Relaxed structures: P63/mmc NiSb(10-11) on P4/nmm AgLaOS(001)

2 cells of NiSb(10-11) on 3 of AgLaOS(001), with [1-210] along [100]; the film is strained by +3.5% and −0.8% in the plane and −0.9% along its normal. The learned potential PET-MAD placed the film on the substrate, for up to three pairs of terminations. DFT then relaxed up to 6 Å on each side of the interface, with the rest of the substrate held and the rest of the film rigid, and the same atoms of each slab alone.

The interface (12 Ag, 12 La, 20 Ni, 12 O, 12 S and 20 Sb atoms), relaxed in r2SCAN+rVV10:
88
Lattice="4.0521 0 0 0 12.1564 0 0 0 44.8" pbc="T T F"
Ag 0.002 4.048 6.777
Ag 0.002 8.1 6.777
Ag 0.002 12.152 6.777
S 4.042 2.021 7.98
S 4.042 6.073 7.98
S 4.042 10.125 7.98
La 2.024 0 9.629
La 2.024 4.052 9.629
La 2.024 8.104 9.629
O 4.051 -0.001 10.82
O 2.026 2.026 10.846
O 4.051 4.051 10.82
O 2.026 6.078 10.846
O 4.051 8.103 10.82
O 2.026 10.13 10.846
La 0 2.026 12.075
La 0 6.078 12.075
La 0 10.13 12.075
S 2.026 0 13.61
S 2.026 4.052 13.61
S 2.026 8.104 13.61
Ag 0 0 15.348
Ag 2.026 2.026 15.348
Ag 0 4.052 15.348
Ag 2.026 6.078 15.348
Ag 0 8.104 15.348
Ag 2.026 10.13 15.348
S 0 2.026 17.086
S 0 6.078 17.086
S 0 10.13 17.086
La 2.026 0 18.622
La 2.026 4.052 18.622
La 2.026 8.104 18.622
O 0 0.014 19.809
O 0 8.087 19.815
O 2.026 10.126 19.821
O 2.026 2.054 19.877
O 0 4.06 19.898
O 2.026 6.061 19.884
La 0 2.001 21.106
La 0 6.108 21.077
La 0.001 10.136 21.065
S 2.026 12.132 22.476
S 2.026 8.19 22.567
S 2.03 3.93 23.029
Ag 2.026 6.239 23.906
Ag 2.033 10.217 24.048
Ag 2.026 1.588 24.27
Ni 2.033 4.027 25.271
Ni 0.008 10.203 25.704
Sb 0.009 0.418 26.334
Sb 2.036 6.341 26.571
Ni 2.035 1.984 26.814
Sb 0.008 3.614 26.768
Ni 0.009 7.948 26.859
Sb 2.034 9.56 26.89
Ni 0.01 5.852 28.146
Ni 2.034 11.944 28.058
Sb 2.035 2.07 29.302
Ni 0.009 3.73 29.449
Sb 0.009 8.159 29.358
Ni 2.035 9.83 29.477
Sb 0.009 11.507 29.63
Sb 2.035 5.373 29.69
Ni 0.01 1.617 30.88
Ni 2.036 7.696 30.88
Sb 0.009 3.928 32.066
Sb 2.035 10.006 32.066
Ni 2.035 5.588 32.279
Ni 0.009 11.666 32.279
Sb 2.035 1.17 32.491
Sb 0.009 7.248 32.491
Ni 2.036 3.484 33.649
Ni 0.01 9.562 33.649
Sb 2.032 5.776 34.908
Sb 0.006 11.854 34.908
Ni 2.034 1.385 35.075
Ni 0.007 7.464 35.075
Sb 0.009 3.022 35.229
Sb 2.035 9.1 35.229
Ni 0.006 5.361 36.464
Ni 2.033 11.439 36.464
Sb 2.033 1.636 37.69
Ni 0.008 3.167 37.667
Sb 0.007 7.715 37.69
Ni 2.034 9.245 37.667
Sb 2.033 4.757 38.077
Sb 0.007 10.835 38.077

The strained slab of P63/mmc NiSb(10-11) alone (20 Ni and 20 Sb atoms), relaxed in r2SCAN+rVV10:
40
Lattice="4.0521 0 0 0 12.1564 0 0 0 25.6" pbc="T T F"
Ni 2.038 4.165 6.601
Ni 0.012 10.243 6.601
Sb 0.012 0.403 7.327
Sb 2.038 6.482 7.327
Ni 2.038 1.942 7.753
Sb 0.012 3.548 7.774
Ni 0.012 8.02 7.753
Sb 2.038 9.626 7.774
Ni 0.012 5.892 9.018
Ni 2.038 11.97 9.018
Sb 2.039 2.095 10.248
Sb 0.013 8.174 10.248
Ni 0.013 3.761 10.371
Ni 2.039 9.839 10.371
Sb 2.039 5.439 10.56
Sb 0.013 11.517 10.56
Ni 0.014 1.653 11.792
Ni 2.04 7.731 11.792
Sb 0.013 3.963 12.978
Sb 2.039 10.041 12.978
Ni 2.04 5.623 13.191
Ni 0.014 11.701 13.191
Sb 2.039 1.206 13.403
Sb 0.013 7.284 13.403
Ni 2.041 3.52 14.561
Ni 0.015 9.598 14.561
Sb 2.037 5.811 15.82
Sb 0.011 11.89 15.82
Ni 2.038 1.421 15.986
Ni 0.012 7.5 15.986
Sb 0.013 3.057 16.141
Sb 2.039 9.136 16.141
Ni 0.011 5.397 17.375
Ni 2.037 11.475 17.375
Sb 2.037 1.672 18.602
Ni 0.012 3.203 18.579
Sb 0.011 7.75 18.602
Ni 2.038 9.281 18.579
Sb 2.037 4.792 18.989
Sb 0.011 10.871 18.989

The interface (12 Ag, 12 La, 20 Ni, 12 O, 12 S and 20 Sb atoms), relaxed in r2SCAN+rVV10:
88
Lattice="4.0521 0 0 0 12.1564 0 0 0 44.8" pbc="T T F"
Ag 0.002 4.048 6.635
Ag 0.002 8.1 6.635
Ag 0.002 12.152 6.635
S 4.042 2.021 7.838
S 4.042 6.073 7.838
S 4.042 10.125 7.838
La 2.024 0 9.488
La 2.024 4.052 9.488
La 2.024 8.104 9.488
O 4.051 -0.001 10.678
O 2.026 2.026 10.704
O 4.051 4.051 10.678
O 2.026 6.078 10.704
O 4.051 8.103 10.678
O 2.026 10.13 10.704
La 0 2.026 11.934
La 0 6.078 11.934
La 0 10.13 11.934
S 2.026 0 13.469
S 2.026 4.052 13.469
S 2.026 8.104 13.469
Ag 0 0 15.207
Ag 2.026 2.026 15.207
Ag 0 4.052 15.207
Ag 2.026 6.078 15.207
Ag 0 8.104 15.207
Ag 2.026 10.13 15.207
S 0 2.026 16.945
S 0 6.078 16.945
S 0 10.13 16.945
La 2.026 0 18.48
La 2.026 4.052 18.48
La 2.026 8.104 18.48
O 0.001 0.01 19.712
O 2.027 2.022 19.734
O 0 4.049 19.684
O 2.026 6.078 19.713
O 0 8.105 19.689
O 2.026 10.139 19.712
La 0.002 2.038 20.936
La 4.051 6.082 20.933
La 0 10.127 20.951
S 2.026 4.084 22.47
S 2.023 8.176 22.454
S 2.029 12.074 22.604
Ag 2.042 2.083 23.875
Ag 2.015 6.141 23.859
Ag 2.015 9.995 24.154
Sb 4.038 6.338 25.832
Sb 2.004 0.16 25.863
Ni 2.01 7.94 26.094
Ni 4.027 1.83 26.186
Sb 4.037 9.48 26.212
Sb 2 3.413 26.284
Ni 2.011 5.718 27.4
Ni 4.03 11.807 27.463
Sb 2.008 8.031 28.628
Sb 4.033 1.954 28.674
Ni 4.034 9.693 28.823
Ni 2.008 3.616 28.87
Sb 4.035 5.3 29.003
Sb 2.006 11.373 29.03
Ni 4.034 7.574 30.241
Ni 2.007 1.502 30.286
Sb 2.007 3.81 31.424
Sb 4.033 9.888 31.424
Ni 4.034 5.47 31.637
Ni 2.008 11.548 31.637
Sb 4.033 1.052 31.848
Sb 2.007 7.13 31.848
Ni 4.034 3.362 33.035
Ni 2.008 9.44 33.035
Sb 4.032 5.66 34.244
Sb 2.006 11.738 34.244
Ni 4.035 1.25 34.435
Ni 2.009 7.328 34.435
Sb 2.007 2.914 34.581
Sb 4.033 8.992 34.581
Ni 2.003 5.217 35.8
Ni 4.029 11.296 35.8
Sb 4.035 1.485 37.027
Sb 2.009 7.563 37.027
Ni 2.01 3.103 37.087
Ni 4.036 9.181 37.087
Sb 4.034 4.646 37.486
Sb 2.008 10.724 37.486
Ni 2.009 0.871 38.22
Ni 4.035 6.949 38.22

The strained slab of P63/mmc NiSb(10-11) alone (20 Ni and 20 Sb atoms), relaxed in r2SCAN+rVV10:
40
Lattice="4.0521 0 0 0 12.1564 0 0 0 25.6" pbc="T T F"
Sb 2.011 0.367 6.584
Sb 4.037 6.446 6.584
Ni 4.037 1.934 7.025
Sb 2.011 3.462 6.989
Ni 2.011 8.012 7.025
Sb 4.037 9.54 6.989
Ni 2.011 5.78 8.178
Ni 4.037 11.858 8.178
Sb 4.038 2.008 9.471
Sb 2.012 8.086 9.471
Ni 2.012 3.664 9.609
Ni 4.038 9.742 9.609
Sb 4.038 5.351 9.747
Sb 2.012 11.429 9.747
Ni 2.012 1.539 11.046
Ni 4.038 7.617 11.046
Sb 2.012 3.858 12.197
Sb 4.038 9.936 12.197
Ni 4.039 5.518 12.41
Ni 2.013 11.596 12.41
Sb 4.038 1.1 12.621
Sb 2.012 7.178 12.621
Ni 4.039 3.41 13.809
Ni 2.013 9.488 13.809
Sb 4.036 5.708 15.017
Sb 2.01 11.787 15.017
Ni 4.04 1.298 15.208
Ni 2.013 7.376 15.208
Sb 2.012 2.962 15.354
Sb 4.038 9.04 15.354
Ni 2.008 5.266 16.573
Ni 4.034 11.344 16.573
Sb 4.039 1.534 17.8
Sb 2.013 7.612 17.8
Ni 2.014 3.151 17.86
Ni 4.041 9.23 17.86
Sb 4.039 4.694 18.259
Sb 2.013 10.772 18.259
Ni 2.014 0.919 18.993
Ni 4.04 6.997 18.993
